Relaxed crystal structures

Na4BeAs2 (R-3m), relaxed in r2SCAN+rVV10:
{"group": "R-3m", "cell": {"a": 5.008, "c": 23.892}, "sites": [["Na", "6c", 0, 0, 0.2091], ["Na", "6c", 0, 0, 0.3868], ["Be", "3a", 0, 0, 0], ["As", "6c", 0, 0, 0.0861]]}

K4BeBi2 (R-3m), relaxed in r2SCAN+rVV10:
{"group": "R-3m", "cell": {"a": 5.975, "c": 28.172}, "sites": [["K", "6c", 0, 0, 0.2087], ["K", "6c", 0, 0, 0.3719], ["Be", "3a", 0, 0, 0], ["Bi", "6c", 0, 0, 0.0829]]}

Na4BeP2 (R-3m), relaxed in r2SCAN+rVV10:
{"group": "R-3m", "cell": {"a": 4.902, "c": 23.241}, "sites": [["Na", "6c", 0, 0, 0.2088], ["Na", "6c", 0, 0, 0.3875], ["Be", "3a", 0, 0, 0], ["P", "6c", 0, 0, 0.085]]}
